Relaxed structures from a DFT study of SiHI2 adsorbed on Co/Si-terminated CoSi(100)

They can include metastable forms and reference structures, such as a clean host or a free molecule. Learned potentials proposed many of the starting structures, and made any amorphous part.

A slab (Co48HI2Si49), relaxed in rev-vdW-DF2 with the first 48 atoms held:
100
Lattice="12.4992 0 0 -3.1248 9.3744 0 0 0 25" pbc="T T F"
Co 0 2.219 6
Co 6.25 2.219 6
Co 3.125 5.344 6
Co 9.374 5.344 6
Co 0 8.469 6
Co 6.25 8.469 6
Si 0.983 0 6.055
Si 7.232 0 6.055
Si 4.107 3.125 6.055
Si 10.357 3.125 6.055
Si 0.983 6.25 6.055
Si 7.232 6.25 6.055
Si 4.687 0.58 6.874
Si 10.937 0.58 6.874
Co 2.468 1.562 6.929
Co 8.718 1.562 6.929
Si 1.562 3.704 6.874
Si 7.812 3.704 6.874
Co -0.657 4.687 6.929
Co 5.593 4.687 6.929
Si -1.562 6.829 6.874
Si 4.687 6.829 6.874
Co 2.468 7.812 6.929
Co 8.718 7.812 6.929
Co 4.687 2.468 8.21
Co 10.937 2.468 8.21
Co 1.562 5.593 8.21
Co 7.812 5.593 8.21
Co -1.562 8.718 8.21
Co 4.687 8.718 8.21
Si 0.58 1.562 8.264
Si 6.829 1.562 8.264
Si 3.704 4.687 8.264
Si 9.954 4.687 8.264
Si 0.58 7.812 8.264
Si 6.829 7.812 8.264
Co 5.344 0 9.139
Co 11.594 0 9.139
Si 3.125 0.983 9.084
Si 9.374 0.983 9.084
Co 2.219 3.125 9.139
Co 8.469 3.125 9.139
Si 0 4.107 9.084
Si 6.25 4.107 9.084
Co -0.906 6.25 9.139
Co 5.344 6.25 9.139
Si 3.125 7.232 9.084
Si 9.374 7.232 9.084
Co 0.015 2.209 10.422
Co 6.251 2.226 10.421
Co 9.388 5.332 10.423
Co 3.14 5.35 10.432
Co 0.007 8.462 10.424
Co 6.262 8.462 10.432
Si 7.238 0.004 10.477
Si 4.105 3.137 10.491
Si 10.358 3.126 10.488
Si 7.241 6.242 10.492
Si 0.978 6.251 10.491
Si -2.136 9.364 10.497
Si 4.685 0.573 11.311
Si 10.966 0.559 11.283
Co 2.489 1.53 11.312
Co 8.729 1.547 11.326
Si 1.565 3.679 11.303
Si 7.834 3.7 11.32
Co -0.648 4.652 11.314
Co 5.593 4.701 11.339
Si -1.553 6.805 11.308
Si 4.71 6.832 11.31
Co 2.469 7.823 11.32
Co 8.752 7.768 11.305
Co 4.704 2.486 12.618
Co 10.99 2.476 12.593
Co 1.579 5.581 12.597
Co 7.856 5.591 12.619
Co -1.499 8.729 12.625
Co 4.764 8.741 12.648
Si 6.8 1.603 12.693
Si 0.61 1.538 12.846
Si 6.89 7.745 12.835
Si 3.729 4.641 12.854
Si 9.966 4.621 12.911
Si 0.61 7.79 12.882
Si 9.539 0.896 13.421
Co 2.205 3.055 13.426
Co -0.92 6.179 13.408
Si 3.136 7.089 13.362
Co 8.483 9.297 13.386
Si 3.214 0.938 13.48
Co 8.413 3 13.504
Si 0.078 4.046 13.476
Si 6.302 4.098 13.476
Co 5.292 6.215 13.533
Si 9.477 7.17 13.473
Co 2.289 9.29 13.54
Si 4.142 9.155 14.783
H 5.533 0.012 15.125
I 8.156 2.101 15.957
I 5.121 7.033 16.072

A slab (Co48HI2Si49), relaxed in rev-vdW-DF2 with the first 48 atoms held:
100
Lattice="12.4992 0 0 -3.1248 9.3744 0 0 0 25" pbc="T T F"
Co 0 2.219 6
Co 6.25 2.219 6
Co 3.125 5.344 6
Co 9.374 5.344 6
Co 0 8.469 6
Co 6.25 8.469 6
Si 0.983 0 6.055
Si 7.232 0 6.055
Si 4.107 3.125 6.055
Si 10.357 3.125 6.055
Si 0.983 6.25 6.055
Si 7.232 6.25 6.055
Si 4.687 0.58 6.874
Si 10.937 0.58 6.874
Co 2.468 1.562 6.929
Co 8.718 1.562 6.929
Si 1.562 3.704 6.874
Si 7.812 3.704 6.874
Co -0.657 4.687 6.929
Co 5.593 4.687 6.929
Si -1.562 6.829 6.874
Si 4.687 6.829 6.874
Co 2.468 7.812 6.929
Co 8.718 7.812 6.929
Co 4.687 2.468 8.21
Co 10.937 2.468 8.21
Co 1.562 5.593 8.21
Co 7.812 5.593 8.21
Co -1.562 8.718 8.21
Co 4.687 8.718 8.21
Si 0.58 1.562 8.264
Si 6.829 1.562 8.264
Si 3.704 4.687 8.264
Si 9.954 4.687 8.264
Si 0.58 7.812 8.264
Si 6.829 7.812 8.264
Co 5.344 0 9.139
Co 11.594 0 9.139
Si 3.125 0.983 9.084
Si 9.374 0.983 9.084
Co 2.219 3.125 9.139
Co 8.469 3.125 9.139
Si 0 4.107 9.084
Si 6.25 4.107 9.084
Co -0.906 6.25 9.139
Co 5.344 6.25 9.139
Si 3.125 7.232 9.084
Si 9.374 7.232 9.084
Co 0.015 2.216 10.428
Co 6.262 2.211 10.424
Co 9.385 5.334 10.425
Co 3.13 5.351 10.441
Co 0.012 8.469 10.426
Co 6.266 8.464 10.421
Si 4.108 3.135 10.48
Si 10.365 3.128 10.488
Si 7.232 6.244 10.485
Si 0.983 6.257 10.506
Si -2.141 9.372 10.488
Si 4.121 9.362 10.476
Si 4.697 0.588 11.278
Si 10.96 0.563 11.297
Co 8.768 1.548 11.306
Co 2.487 1.565 11.309
Si 1.577 3.699 11.334
Si 7.827 3.689 11.325
Co -0.642 4.654 11.314
Co 5.593 4.661 11.304
Si -1.559 6.798 11.306
Si 4.686 6.819 11.308
Co 8.734 7.774 11.31
Co 2.459 7.834 11.359
Co 10.988 2.487 12.616
Co 1.592 5.623 12.635
Co 7.845 5.603 12.599
Co -1.535 8.709 12.6
Co 4.728 8.724 12.602
Si 6.908 1.484 12.681
Co 4.785 2.468 12.654
Si 0.595 1.54 12.836
Si 3.709 4.676 12.848
Si 6.857 7.781 12.845
Si 9.953 4.634 12.879
Si 0.611 7.769 12.89
Si 3.135 0.861 13.371
Co -0.929 6.176 13.418
Co 5.307 6.218 13.428
Co 8.471 9.305 13.399
Si 9.499 0.902 13.461
Co 2.235 2.999 13.511
Co 8.44 2.98 13.504
Si 0.088 4.064 13.468
Si 6.307 4.139 13.453
Si 3.201 7.216 13.509
Si 9.46 7.161 13.472
Co 5.33 0.002 13.551
Si 5.229 1.875 14.848
H 5.385 0.133 15.139
I 2.909 2.689 16.034
I 7.758 2.705 15.964

A slab (Co48HI2Si49), relaxed in rev-vdW-DF2 with the first 48 atoms held:
100
Lattice="12.4992 0 0 -3.1248 9.3744 0 0 0 25" pbc="T T F"
Co 0 2.219 6
Co 6.25 2.219 6
Co 3.125 5.344 6
Co 9.374 5.344 6
Co 0 8.469 6
Co 6.25 8.469 6
Si 0.983 0 6.055
Si 7.232 0 6.055
Si 4.107 3.125 6.055
Si 10.357 3.125 6.055
Si 0.983 6.25 6.055
Si 7.232 6.25 6.055
Si 4.687 0.58 6.874
Si 10.937 0.58 6.874
Co 2.468 1.562 6.929
Co 8.718 1.562 6.929
Si 1.562 3.704 6.874
Si 7.812 3.704 6.874
Co -0.657 4.687 6.929
Co 5.593 4.687 6.929
Si -1.562 6.829 6.874
Si 4.687 6.829 6.874
Co 2.468 7.812 6.929
Co 8.718 7.812 6.929
Co 4.687 2.468 8.21
Co 10.937 2.468 8.21
Co 1.562 5.593 8.21
Co 7.812 5.593 8.21
Co -1.562 8.718 8.21
Co 4.687 8.718 8.21
Si 0.58 1.562 8.264
Si 6.829 1.562 8.264
Si 3.704 4.687 8.264
Si 9.954 4.687 8.264
Si 0.58 7.812 8.264
Si 6.829 7.812 8.264
Co 5.344 0 9.139
Co 11.594 0 9.139
Si 3.125 0.983 9.084
Si 9.374 0.983 9.084
Co 2.219 3.125 9.139
Co 8.469 3.125 9.139
Si 0 4.107 9.084
Si 6.25 4.107 9.084
Co -0.906 6.25 9.139
Co 5.344 6.25 9.139
Si 3.125 7.232 9.084
Si 9.374 7.232 9.084
Co 0.012 2.215 10.42
Co 6.254 2.208 10.418
Co 9.386 5.338 10.426
Co 3.141 5.361 10.43
Co 0.014 8.462 10.424
Co 6.257 8.466 10.437
Si 4.105 3.13 10.477
Si 10.354 3.128 10.488
Si 7.237 6.247 10.494
Si 0.984 6.258 10.497
Si -2.138 9.369 10.492
Si 4.112 9.372 10.491
Si 4.687 0.56 11.322
Si 10.96 0.567 11.286
Co 2.477 1.538 11.295
Co 8.726 1.54 11.335
Si 1.563 3.692 11.295
Si 7.827 3.7 11.314
Co -0.65 4.66 11.31
Co 5.599 4.671 11.289
Si -1.552 6.813 11.304
Si 4.704 6.829 11.313
Co 8.755 7.778 11.308
Co 2.49 7.819 11.37
Co 4.695 2.47 12.592
Co 10.987 2.487 12.594
Co 1.59 5.589 12.601
Co 7.849 5.605 12.618
Co -1.489 8.748 12.622
Si 6.795 1.599 12.731
Co 4.775 8.749 12.69
Si 0.616 7.79 12.832
Si 0.608 1.56 12.853
Si 3.75 4.65 12.863
Si 9.965 4.642 12.892
Si 6.904 7.768 12.853
Si 9.533 0.921 13.448
Co 2.207 3.077 13.403
Si 6.295 4.088 13.443
Co -0.917 6.196 13.405
Co 5.326 6.22 13.422
Co 8.489 9.313 13.384
Si 3.163 0.968 13.486
Co 8.419 3.026 13.471
Si 0.078 4.061 13.466
Si 3.178 7.069 13.47
Si 9.484 7.185 13.468
Co 2.306 9.284 13.607
Si 4.194 9.082 14.831
I 4.265 0.271 15.911
I 8.177 2.107 15.923
H 4.47 8.266 16.058

A slab (Co48HI2Si49), relaxed in rev-vdW-DF2 with the first 48 atoms held:
100
Lattice="12.4992 0 0 -3.1248 9.3744 0 0 0 25" pbc="T T F"
Co 0 2.219 6
Co 6.25 2.219 6
Co 3.125 5.344 6
Co 9.374 5.344 6
Co 0 8.469 6
Co 6.25 8.469 6
Si 0.983 0 6.055
Si 7.232 0 6.055
Si 4.107 3.125 6.055
Si 10.357 3.125 6.055
Si 0.983 6.25 6.055
Si 7.232 6.25 6.055
Si 4.687 0.58 6.874
Si 10.937 0.58 6.874
Co 2.468 1.562 6.929
Co 8.718 1.562 6.929
Si 1.562 3.704 6.874
Si 7.812 3.704 6.874
Co -0.657 4.687 6.929
Co 5.593 4.687 6.929
Si -1.562 6.829 6.874
Si 4.687 6.829 6.874
Co 2.468 7.812 6.929
Co 8.718 7.812 6.929
Co 4.687 2.468 8.21
Co 10.937 2.468 8.21
Co 1.562 5.593 8.21
Co 7.812 5.593 8.21
Co -1.562 8.718 8.21
Co 4.687 8.718 8.21
Si 0.58 1.562 8.264
Si 6.829 1.562 8.264
Si 3.704 4.687 8.264
Si 9.954 4.687 8.264
Si 0.58 7.812 8.264
Si 6.829 7.812 8.264
Co 5.344 0 9.139
Co 11.594 0 9.139
Si 3.125 0.983 9.084
Si 9.374 0.983 9.084
Co 2.219 3.125 9.139
Co 8.469 3.125 9.139
Si 0 4.107 9.084
Si 6.25 4.107 9.084
Co -0.906 6.25 9.139
Co 5.344 6.25 9.139
Si 3.125 7.232 9.084
Si 9.374 7.232 9.084
Co 0.011 2.233 10.421
Co 6.266 2.211 10.431
Co 3.137 5.332 10.428
Co 9.383 5.344 10.431
Co 0.026 8.466 10.419
Co 6.256 8.465 10.42
Si 0.989 0.009 10.457
Si 4.109 3.127 10.493
Si 10.359 3.133 10.494
Si 0.991 6.239 10.49
Si 7.226 6.245 10.498
Si 4.114 9.365 10.503
Si 4.715 0.559 11.291
Si 10.943 0.573 11.305
Co 8.744 1.528 11.328
Co 2.483 1.553 11.309
Si 1.58 3.692 11.338
Si 7.82 3.683 11.31
Co -0.657 4.702 11.349
Co 5.606 4.651 11.321
Si -1.551 6.821 11.303
Si 4.694 6.808 11.31
Co 2.498 7.769 11.309
Co 8.704 7.815 11.307
Co -1.524 8.729 12.536
Co 4.727 2.471 12.607
Co 10.973 2.483 12.614
Co 1.597 5.596 12.624
Co 7.852 5.598 12.62
Co 4.752 8.729 12.632
Si 0.576 1.542 12.74
Si 9.98 4.651 12.846
Si 0.6 7.762 12.813
Si 6.854 1.529 12.852
Si 3.707 4.616 12.909
Si 6.867 7.796 12.898
Si 3.241 0.876 13.417
Co 8.464 3.049 13.428
Co 5.33 6.18 13.405
Si 9.415 7.173 13.394
Co 2.214 9.295 13.397
Si 9.511 0.926 13.495
Co 2.165 2.969 13.517
Si 6.337 4.05 13.473
Si 0.057 4.091 13.489
Co -0.962 6.223 13.55
Si 3.224 7.17 13.47
Co 8.56 9.279 13.511
Si -2.991 9.283 15.48
I 1.73 2.061 15.993
I -1.225 7.188 15.977
H 9.006 9.224 16.901
